Relaxed crystal structures

CuBe2GaTe4 (I-42m), relaxed in HSEsol:
{"group": "I-42m", "cell": {"a": 5.786, "c": 11.579}, "sites": [["Cu", "2a", 0, 0, 0], ["Be", "4d", 0, 0.5, 0.25], ["Ga", "2b", 0, 0, 0.5], ["Te", "8i", 0.2454, 0.2454, 0.1338]]}

Cu8Be15Ga8SnTe32 (P-4), relaxed in HSEsol:
{"group": "P-4", "cell": {"a": 11.681, "c": 11.625}, "sites": [["Cu", "4h", 0.0007, 0.2504, 0.2488], ["Cu", "4h", 0.2442, 0.5049, 0.7555], ["Be", "1a", 0, 0, 0], ["Be", "1b", 0, 0, 0.5], ["Be", "1c", 0.5, 0.5, 0], ["Be", "2g", 0, 0.5, 0.5001], ["Be", "2g", 0, 0.5, 0.9981], ["Be", "4h", 0.2406, 0.7576, 0.5], ["Be", "4h", 0.2499, 0.7497, 0.9991], ["Ga", "4h", 0.0009, 0.2496, 0.7505], ["Ga", "4h", 0.2427, 0.5011, 0.2458], ["Sn", "1d", 0.5, 0.5, 0.5], ["Te", "4h", 0.1176, 0.8766, 0.3825], ["Te", "4h", 0.1189, 0.6275, 0.1119], ["Te", "4h", 0.1223, 0.3724, 0.3842], ["Te", "4h", 0.1232, 0.127, 0.1161], ["Te", "4h", 0.1258, 0.3767, 0.886], ["Te", "4h", 0.1262, 0.6241, 0.6163], ["Te", "4h", 0.3463, 0.3525, 0.6381], ["Te", "4h", 0.3744, 0.6239, 0.8827]]}

Cu8Be15InGa8Te32 (P-4), relaxed in HSEsol:
{"group": "P-4", "cell": {"a": 11.65, "c": 11.669}, "sites": [["Cu", "4h", 0.0003, 0.2499, 0.2494], ["Cu", "4h", 0.2452, 0.5036, 0.7543], ["Be", "1a", 0, 0, 0], ["Be", "1b", 0, 0, 0.5], ["Be", "1c", 0.5, 0.5, 0], ["Be", "2g", 0, 0.5, 0.5002], ["Be", "2g", 0, 0.5, 0.9987], ["Be", "4h", 0.2437, 0.755, 0.5019], ["Be", "4h", 0.2495, 0.2495, 0.0002], ["In", "1d", 0.5, 0.5, 0.5], ["Ga", "4h", 0, 0.2493, 0.7508], ["Ga", "4h", 0.2436, 0.4974, 0.2445], ["Te", "4h", 0.1201, 0.628, 0.1129], ["Te", "4h", 0.1203, 0.8743, 0.3841], ["Te", "4h", 0.1224, 0.1274, 0.1152], ["Te", "4h", 0.122, 0.3721, 0.385], ["Te", "4h", 0.1265, 0.3768, 0.8858], ["Te", "4h", 0.1266, 0.6232, 0.6155], ["Te", "4h", 0.3579, 0.3631, 0.6295], ["Te", "4h", 0.3727, 0.6231, 0.8852]]}

Cu8Be15PdGa8Te32 (P-4), relaxed in HSEsol:
{"group": "P-4", "cell": {"a": 11.689, "c": 11.471}, "sites": [["Cu", "4h", 0.0002, 0.2506, 0.2475], ["Cu", "4h", 0.2504, 0.5013, 0.748], ["Be", "1a", 0, 0, 0], ["Be", "1b", 0, 0, 0.5], ["Be", "1c", 0.5, 0.5, 0], ["Be", "2g", 0, 0.5, 0.5005], ["Be", "2g", 0, 0.5, 0.9991], ["Be", "4h", 0.2421, 0.2425, 0.5018], ["Be", "4h", 0.2514, 0.252, 0.9975], ["Pd", "1d", 0.5, 0.5, 0.5], ["Ga", "4h", 0.0007, 0.7504, 0.751], ["Ga", "4h", 0.2498, 0.4966, 0.2547], ["Te", "4h", 0.1194, 0.1245, 0.3821], ["Te", "4h", 0.1214, 0.6271, 0.3833], ["Te", "4h", 0.1237, 0.3735, 0.1143], ["Te", "4h", 0.1238, 0.8729, 0.1155], ["Te", "4h", 0.1257, 0.3758, 0.6174], ["Te", "4h", 0.1283, 0.6235, 0.8842], ["Te", "4h", 0.3601, 0.6335, 0.6119], ["Te", "4h", 0.376, 0.3777, 0.8797]]}

Cu8CdBe15Ga8Te32 (P-4), relaxed in HSEsol:
{"group": "P-4", "cell": {"a": 11.632, "c": 11.623}, "sites": [["Cu", "4h", 0.0026, 0.2544, 0.254], ["Cu", "4h", 0.2495, 0.5005, 0.7495], ["Cd", "1a", 0, 0, 0], ["Be", "1b", 0, 0, 0.5], ["Be", "1c", 0.5, 0.5, 0], ["Be", "1d", 0.5, 0.5, 0.5], ["Be", "2g", 0, 0.5, 0.0002], ["Be", "2g", 0, 0.5, 0.4992], ["Be", "4h", 0.2499, 0.2502, 0.4993], ["Be", "4h", 0.2545, 0.2556, 0.9996], ["Ga", "4h", 0.0006, 0.2543, 0.7472], ["Ga", "4h", 0.2503, 0.5003, 0.2504], ["Te", "4h", 0.1233, 0.1265, 0.3832], ["Te", "4h", 0.1235, 0.3733, 0.1163], ["Te", "4h", 0.1234, 0.626, 0.3854], ["Te", "4h", 0.1273, 0.6226, 0.8841], ["Te", "4h", 0.1275, 0.3796, 0.6137], ["Te", "4h", 0.1366, 0.8574, 0.129], ["Te", "4h", 0.3728, 0.6228, 0.6164], ["Te", "4h", 0.3749, 0.3803, 0.8828]]}

Cu8HgBe15Ga8Te32 (P-4), relaxed in HSEsol:
{"group": "P-4", "cell": {"a": 11.631, "c": 11.621}, "sites": [["Cu", "4h", 0.0028, 0.2548, 0.2543], ["Cu", "4h", 0.2494, 0.5003, 0.7496], ["Hg", "1a", 0, 0, 0], ["Be", "1b", 0, 0, 0.5], ["Be", "1c", 0.5, 0.5, 0], ["Be", "1d", 0.5, 0.5, 0.5], ["Be", "2g", 0, 0.5, 0.0003], ["Be", "2g", 0, 0.5, 0.4995], ["Be", "4h", 0.2499, 0.2502, 0.4993], ["Be", "4h", 0.2542, 0.2552, 0.9997], ["Ga", "4h", 0.0008, 0.2539, 0.7477], ["Ga", "4h", 0.2504, 0.5003, 0.2505], ["Te", "4h", 0.1234, 0.1264, 0.3832], ["Te", "4h", 0.1234, 0.6259, 0.3857], ["Te", "4h", 0.1236, 0.3734, 0.1164], ["Te", "4h", 0.1273, 0.3794, 0.6139], ["Te", "4h", 0.1272, 0.6226, 0.8842], ["Te", "4h", 0.1361, 0.8567, 0.1293], ["Te", "4h", 0.3727, 0.6226, 0.6164], ["Te", "4h", 0.3748, 0.3802, 0.8829]]}

Cu8MgBe15Ga8Te32 (P-4), relaxed in HSEsol:
{"group": "P-4", "cell": {"a": 11.633, "c": 11.619}, "sites": [["Cu", "4h", 0.0024, 0.2534, 0.253], ["Cu", "4h", 0.2496, 0.5003, 0.7494], ["Mg", "1a", 0, 0, 0], ["Be", "1b", 0, 0, 0.5], ["Be", "1c", 0.5, 0.5, 0], ["Be", "1d", 0.5, 0.5, 0.5], ["Be", "2g", 0, 0.5, 0.0002], ["Be", "2g", 0, 0.5, 0.4986], ["Be", "4h", 0.2498, 0.2501, 0.4994], ["Be", "4h", 0.2547, 0.2556, 0.9997], ["Ga", "4h", 0.0006, 0.2544, 0.7474], ["Ga", "4h", 0.2501, 0.5005, 0.2503], ["Te", "4h", 0.1233, 0.1264, 0.3831], ["Te", "4h", 0.123, 0.6267, 0.3848], ["Te", "4h", 0.1235, 0.3733, 0.1164], ["Te", "4h", 0.1274, 0.3796, 0.6137], ["Te", "4h", 0.1275, 0.6223, 0.884], ["Te", "4h", 0.1361, 0.859, 0.1271], ["Te", "4h", 0.3728, 0.6229, 0.6164], ["Te", "4h", 0.3749, 0.3803, 0.8828]]}

Cu8ZnBe15Ga8Te32 (P-4), relaxed in HSEsol:
{"group": "P-4", "cell": {"a": 11.604, "c": 11.615}, "sites": [["Cu", "4h", 0.0013, 0.2524, 0.2521], ["Cu", "4h", 0.2497, 0.5003, 0.7497], ["Zn", "1a", 0, 0, 0], ["Be", "1b", 0, 0, 0.5], ["Be", "1c", 0.5, 0.5, 0], ["Be", "1d", 0.5, 0.5, 0.5], ["Be", "2g", 0, 0.5, 0.0001], ["Be", "2g", 0, 0.5, 0.4993], ["Be", "4h", 0.2499, 0.2501, 0.4996], ["Be", "4h", 0.2525, 0.2531, 0.9997], ["Ga", "4h", 0.0004, 0.2524, 0.7485], ["Ga", "4h", 0.2501, 0.5002, 0.2502], ["Te", "4h", 0.123, 0.1269, 0.3833], ["Te", "4h", 0.1231, 0.373, 0.1163], ["Te", "4h", 0.123, 0.6268, 0.3845], ["Te", "4h", 0.1274, 0.3787, 0.6148], ["Te", "4h", 0.1274, 0.6226, 0.884], ["Te", "4h", 0.1301, 0.8644, 0.123], ["Te", "4h", 0.3727, 0.6227, 0.6164], ["Te", "4h", 0.3739, 0.3791, 0.8831]]}

Cu8Be15Ga8AlTe32 (P-4), relaxed in HSEsol:
{"group": "P-4", "cell": {"a": 11.626, "c": 11.658}, "sites": [["Cu", "4h", 0.0002, 0.2497, 0.2497], ["Cu", "4h", 0.2474, 0.5026, 0.7523], ["Be", "1a", 0, 0, 0], ["Be", "1b", 0, 0, 0.5], ["Be", "1c", 0.5, 0.5, 0], ["Be", "2g", 0, 0.5, 0.5001], ["Be", "2g", 0, 0.5, 0.9988], ["Be", "4h", 0.2459, 0.7535, 0.5021], ["Be", "4h", 0.2494, 0.7504, 0.0002], ["Ga", "4h", 0, 0.2496, 0.7506], ["Ga", "4h", 0.2455, 0.497, 0.2456], ["Al", "1d", 0.5, 0.5, 0.5], ["Te", "4h", 0.1208, 0.628, 0.114], ["Te", "4h", 0.1215, 0.8735, 0.3841], ["Te", "4h", 0.1224, 0.1274, 0.1154], ["Te", "4h", 0.122, 0.3721, 0.3849], ["Te", "4h", 0.1273, 0.3771, 0.8847], ["Te", "4h", 0.1268, 0.623, 0.6154], ["Te", "4h", 0.3653, 0.3696, 0.623], ["Te", "4h", 0.3722, 0.6226, 0.8855]]}

Cu8Be15Ga8BTe32 (P-4), relaxed in HSEsol:
{"group": "P-4", "cell": {"a": 11.562, "c": 11.613}, "sites": [["Cu", "4h", 0.0001, 0.2495, 0.2504], ["Cu", "4h", 0.2517, 0.499, 0.7484], ["Be", "1a", 0, 0, 0], ["Be", "1b", 0, 0, 0.5], ["Be", "1c", 0.5, 0.5, 0], ["Be", "2g", 0, 0.5, 0.0002], ["Be", "2g", 0, 0.5, 0.4998], ["Be", "4h", 0.2492, 0.2496, 0.0011], ["Be", "4h", 0.2518, 0.7481, 0.497], ["Ga", "4h", 0.0002, 0.7504, 0.7502], ["Ga", "4h", 0.2514, 0.5037, 0.2493], ["B", "1d", 0.5, 0.5, 0.5], ["Te", "4h", 0.1224, 0.6275, 0.3847], ["Te", "4h", 0.1224, 0.8725, 0.1153], ["Te", "4h", 0.1234, 0.3726, 0.1172], ["Te", "4h", 0.1244, 0.1292, 0.3852], ["Te", "4h", 0.127, 0.3776, 0.6152], ["Te", "4h", 0.1285, 0.6223, 0.8833], ["Te", "4h", 0.371, 0.3782, 0.8865], ["Te", "4h", 0.3798, 0.6142, 0.6105]]}
